Relaxed structures: Pm-3m KHgF3(100) on R-3m CuInO2(01-12)

2 cells of KHgF3(100) on 2 of CuInO2(01-12), with [01-1] along [01-1-1]; the film is strained by +3.5% and −4.5% in the plane and +0.7% along its normal. The learned potential PET-MAD placed the film on the substrate, for up to three pairs of terminations. DFT then relaxed up to 6 Å on each side of the interface, with the rest of the substrate held and the rest of the film rigid, and the same atoms of each slab alone.

The interface (18 Cu, 30 F, 10 Hg, 18 In, 10 K and 36 O atoms), relaxed in r2SCAN+rVV10:
122
Lattice="0 6.0915 0 -6.5986 0 0 0 0 60.48" pbc="T T F"
O -3.299 0.641 7.921
O 0 0.641 7.921
In -4.949 1.771 8.522
In -1.65 1.771 8.522
Cu -3.299 5.005 8.517
Cu 0 5.005 8.517
O -6.598 3.211 8.944
O -3.299 3.211 8.944
O -4.949 1.597 10.669
O -1.65 1.597 10.669
In -3.3 2.924 11.133
In 0 2.924 11.133
Cu -4.947 5.954 11.233
Cu -1.647 5.954 11.233
O -4.949 4.205 11.727
O -1.65 4.205 11.727
O -3.299 2.47 13.28
O 0 2.47 13.28
Cu -3.299 0.731 13.853
Cu 0 0.731 13.853
In -4.949 3.776 13.853
In -1.65 3.776 13.853
O -3.299 5.083 14.425
O 0 5.083 14.425
O -4.949 3.364 15.994
O -1.65 3.364 15.994
Cu -4.949 1.624 16.567
Cu -1.65 1.624 16.567
In -3.299 4.67 16.567
In 0 4.67 16.567
O -4.949 5.976 17.139
O -1.65 5.976 17.139
O -3.299 4.257 18.708
O 0 4.257 18.708
Cu -3.299 2.518 19.281
Cu 0 2.518 19.281
In -4.949 5.563 19.281
In -1.65 5.563 19.281
O -3.299 0.778 19.853
O 0 0.778 19.853
O -4.949 5.151 21.422
O -1.65 5.151 21.422
In -3.299 0.365 21.995
In 0 0.365 21.995
Cu -4.949 3.411 21.995
Cu -1.65 3.411 21.995
O -4.949 1.672 22.567
O -1.65 1.672 22.567
O -3.299 6.044 24.136
O 0 6.044 24.136
In -4.949 1.259 24.709
In -1.65 1.259 24.709
Cu -3.299 4.304 24.709
Cu 0 4.304 24.709
O -3.299 2.565 25.281
O 0 2.565 25.281
O -4.947 0.831 26.842
O -1.65 0.828 26.843
In -3.299 2.148 27.408
In 0 2.147 27.42
Cu -4.947 5.181 27.4
Cu -1.651 5.178 27.406
O -4.943 3.445 27.971
O -1.655 3.441 27.977
O -6.591 1.74 29.541
O -3.304 1.672 29.537
Cu -3.297 6.018 30.044
Cu -0.001 6.075 30.017
In -4.923 3.042 30.136
In -1.677 3.019 30.145
O -3.293 4.312 30.567
O -0.009 4.337 30.573
F -1.598 2.201 32.078
F -4.943 2.34 32.11
Hg -3.354 0.569 32.525
Hg -0.031 4.253 32.712
F -1.871 5.274 33.6
F -5.098 5.716 33.63
F -3.116 1.436 34.634
F -6.405 3.439 34.676
K -0.4 0.963 34.911
K -3.637 3.929 34.963
Hg -3.445 0.958 36.885
F -5.095 2.481 36.885
F -1.796 2.481 36.885
Hg -0.146 4.003 36.885
F -5.095 5.526 36.885
F -1.796 5.526 36.885
F -3.445 0.958 39.155
K -0.146 0.958 39.155
K -3.445 4.003 39.155
F -0.146 4.003 39.155
Hg -3.445 0.958 41.425
F -5.095 2.481 41.425
F -1.796 2.481 41.425
Hg -0.146 4.003 41.425
F -5.095 5.526 41.425
F -1.796 5.526 41.425
F -3.445 0.958 43.695
K -0.146 0.958 43.695
K -3.445 4.003 43.695
F -0.146 4.003 43.695
Hg -3.445 0.958 45.965
F -5.095 2.481 45.965
F -1.796 2.481 45.965
Hg -0.146 4.003 45.965
F -5.095 5.526 45.965
F -1.796 5.526 45.965
K -0.434 0.833 48.068
K -3.733 3.879 48.068
F -3.075 1.242 48.208
F -6.375 4.287 48.208
F -5.385 1.958 49.88
F -2.086 5.004 49.88
Hg -3.455 0.724 50.378
Hg -0.156 3.77 50.378
F -1.551 1.962 50.7
F -4.85 5.007 50.7
K -6.4 0.657 52.15
K -3.1 3.702 52.15
F -3.9 1.234 52.496
F -0.601 4.28 52.496

The strained slab of Pm-3m KHgF3(100) alone (30 F, 10 Hg and 10 K atoms), relaxed in r2SCAN+rVV10:
50
Lattice="0 6.0915 0 -6.5986 0 0 0 0 33.6" pbc="T T F"
F -5.757 2.288 6.643
F -4.577 5.346 6.685
Hg -3.511 0.959 6.863
Hg -0.214 3.992 6.878
F -2.43 2.644 7.155
F -1.308 5.66 7.234
F -3.916 0.768 9.155
F -6.326 3.783 9.154
K -6.563 1.004 9.274
K -3.682 4.073 9.253
Hg -3.465 0.924 11.382
F -5.114 2.447 11.382
F -1.815 2.447 11.382
Hg -0.166 3.97 11.382
F -5.114 5.493 11.382
F -1.815 5.493 11.382
F -3.465 0.924 13.652
K -0.166 0.924 13.652
K -3.465 3.97 13.652
F -0.166 3.97 13.652
Hg -3.465 0.924 15.922
F -5.114 2.447 15.922
F -1.815 2.447 15.922
Hg -0.166 3.97 15.922
F -5.114 5.493 15.922
F -1.815 5.493 15.922
F -3.465 0.924 18.193
K -0.166 0.924 18.193
K -3.465 3.97 18.193
F -0.166 3.97 18.193
Hg -3.465 0.924 20.463
F -5.114 2.447 20.463
F -1.815 2.447 20.463
Hg -0.166 3.97 20.463
F -5.114 5.493 20.463
F -1.815 5.493 20.463
K -0.454 0.799 22.566
K -3.753 3.845 22.566
F -3.095 1.208 22.705
F -6.394 4.254 22.705
F -5.405 1.925 24.377
F -2.106 4.971 24.377
Hg -3.475 0.691 24.875
Hg -0.175 3.737 24.875
F -1.571 1.928 25.198
F -4.87 4.974 25.198
K -6.419 0.623 26.648
K -3.12 3.669 26.648
F -3.92 1.201 26.994
F -0.621 4.247 26.994

The interface (18 Cu, 30 F, 10 Hg, 18 In, 10 K and 36 O atoms), relaxed in r2SCAN+rVV10:
122
Lattice="0 6.0915 0 -6.5986 0 0 0 0 57.6" pbc="T T F"
O -3.299 0.641 6.522
O 0 0.641 6.522
In -4.949 1.771 7.123
In -1.65 1.771 7.123
Cu -3.299 5.005 7.118
Cu 0 5.005 7.118
O -6.598 3.211 7.545
O -3.299 3.211 7.545
O -4.949 1.597 9.271
O -1.65 1.597 9.271
In -3.3 2.924 9.733
In 0 2.924 9.733
Cu -4.947 5.954 9.834
Cu -1.647 5.954 9.834
O -4.949 4.205 10.328
O -1.65 4.205 10.328
O -3.299 2.47 11.881
O 0 2.47 11.881
Cu -3.299 0.731 12.454
Cu 0 0.731 12.454
In -4.949 3.776 12.454
In -1.65 3.776 12.454
O -3.299 5.083 13.026
O 0 5.083 13.026
O -4.949 3.364 14.595
O -1.65 3.364 14.595
Cu -4.949 1.624 15.168
Cu -1.65 1.624 15.168
In -3.299 4.67 15.168
In 0 4.67 15.168
O -4.949 5.976 15.74
O -1.65 5.976 15.74
O -3.299 4.257 17.309
O 0 4.257 17.309
Cu -3.299 2.518 17.882
Cu 0 2.518 17.882
In -4.949 5.563 17.882
In -1.65 5.563 17.882
O -3.299 0.778 18.454
O 0 0.778 18.454
O -4.949 5.151 20.023
O -1.65 5.151 20.023
In -3.299 0.365 20.596
In 0 0.365 20.596
Cu -4.949 3.411 20.596
Cu -1.65 3.411 20.596
O -4.949 1.672 21.168
O -1.65 1.672 21.168
O -3.299 6.044 22.737
O 0 6.044 22.737
In -4.949 1.259 23.309
In -1.65 1.259 23.309
Cu -3.299 4.304 23.309
Cu 0 4.304 23.309
O -3.299 2.565 23.882
O 0 2.565 23.882
O -4.944 0.84 25.432
O -1.645 0.829 25.444
In -6.585 2.151 26.023
In -3.3 2.154 26.028
Cu -4.964 5.204 26.025
Cu -1.625 5.192 26.053
O -1.637 3.429 26.554
O -4.948 3.462 26.558
O -6.544 1.676 28.145
O -3.337 1.711 28.147
Cu -0.072 5.932 28.338
Cu -3.244 6.015 28.505
In -1.629 2.962 28.726
In -4.938 3.159 28.752
O -3.22 4.318 29.116
O -0.056 4.311 29.184
F -1.642 1.913 30.66
F -4.839 2.803 30.919
K -5.997 0.586 31.148
K -2.539 4.098 31.598
F -4.136 5.802 32.689
F -0.721 5.264 32.835
Hg -2.263 1.013 32.949
Hg -5.514 3.812 32.946
F -0.28 2.026 33.381
F -3.523 2.812 33.64
F -2.458 0.439 35.134
F -5.752 4.272 35.129
K -5.185 0.804 35.299
K -1.876 3.964 35.455
Hg -2.114 0.856 37.369
F -3.763 2.379 37.369
F -0.464 2.379 37.369
Hg -5.413 3.902 37.369
F -3.763 5.425 37.369
F -0.464 5.425 37.369
K -5.413 0.856 39.639
F -2.114 0.856 39.639
F -5.413 3.902 39.639
K -2.114 3.902 39.639
Hg -2.114 0.856 41.909
F -3.763 2.379 41.909
F -0.464 2.379 41.909
Hg -5.413 3.902 41.909
F -3.763 5.425 41.909
F -0.464 5.425 41.909
K -5.413 0.856 44.179
F -2.114 0.856 44.179
F -5.413 3.902 44.179
K -2.114 3.902 44.179
Hg -2.114 0.856 46.449
F -3.763 2.379 46.449
F -0.464 2.379 46.449
Hg -5.413 3.902 46.449
F -3.763 5.425 46.449
F -0.464 5.425 46.449
F -2.109 0.851 48.705
F -5.408 3.897 48.705
K -5.401 0.853 48.824
K -2.102 3.899 48.824
F -3.755 2.38 50.881
F -0.461 2.379 50.869
F -3.761 5.425 50.869
F -0.456 5.426 50.881
Hg -2.108 0.854 50.994
Hg -5.407 3.9 50.994

The strained slab of Pm-3m KHgF3(100) alone (30 F, 10 Hg and 10 K atoms), relaxed in r2SCAN+rVV10:
50
Lattice="0 6.0915 0 -6.5986 0 0 0 0 33.6" pbc="T T F"
F -2.324 0.291 6.77
F -5.623 4.474 6.772
K -4.849 0.846 7.073
K -1.55 3.921 7.074
F -0.037 2.043 8.491
F -3.335 2.72 8.487
Hg -1.99 0.805 8.862
Hg -5.288 3.957 8.863
F -0.724 5.021 9.446
F -4.026 5.836 9.439
F -1.773 1.311 11.006
F -5.069 3.446 11.004
K -5.704 0.869 11.128
K -2.395 3.886 11.139
Hg -2.091 0.849 13.239
F -3.74 2.372 13.239
F -0.441 2.372 13.239
Hg -5.39 3.895 13.239
F -3.74 5.418 13.239
F -0.441 5.418 13.239
K -5.39 0.849 15.509
F -2.091 0.849 15.509
F -5.39 3.895 15.509
K -2.091 3.895 15.509
Hg -2.091 0.849 17.779
F -3.74 2.372 17.779
F -0.441 2.372 17.779
Hg -5.39 3.895 17.779
F -3.74 5.418 17.779
F -0.441 5.418 17.779
K -5.39 0.849 20.049
F -2.091 0.849 20.049
F -5.39 3.895 20.049
K -2.091 3.895 20.049
Hg -2.091 0.849 22.319
F -3.74 2.372 22.319
F -0.441 2.372 22.319
Hg -5.39 3.895 22.319
F -3.74 5.418 22.319
F -0.441 5.418 22.319
F -2.086 0.844 24.576
F -5.385 3.89 24.576
K -5.378 0.846 24.694
K -2.079 3.891 24.694
F -0.438 2.372 26.739
F -3.738 5.418 26.739
F -3.732 2.373 26.751
F -0.433 5.419 26.751
Hg -2.085 0.847 26.865
Hg -5.384 3.893 26.865
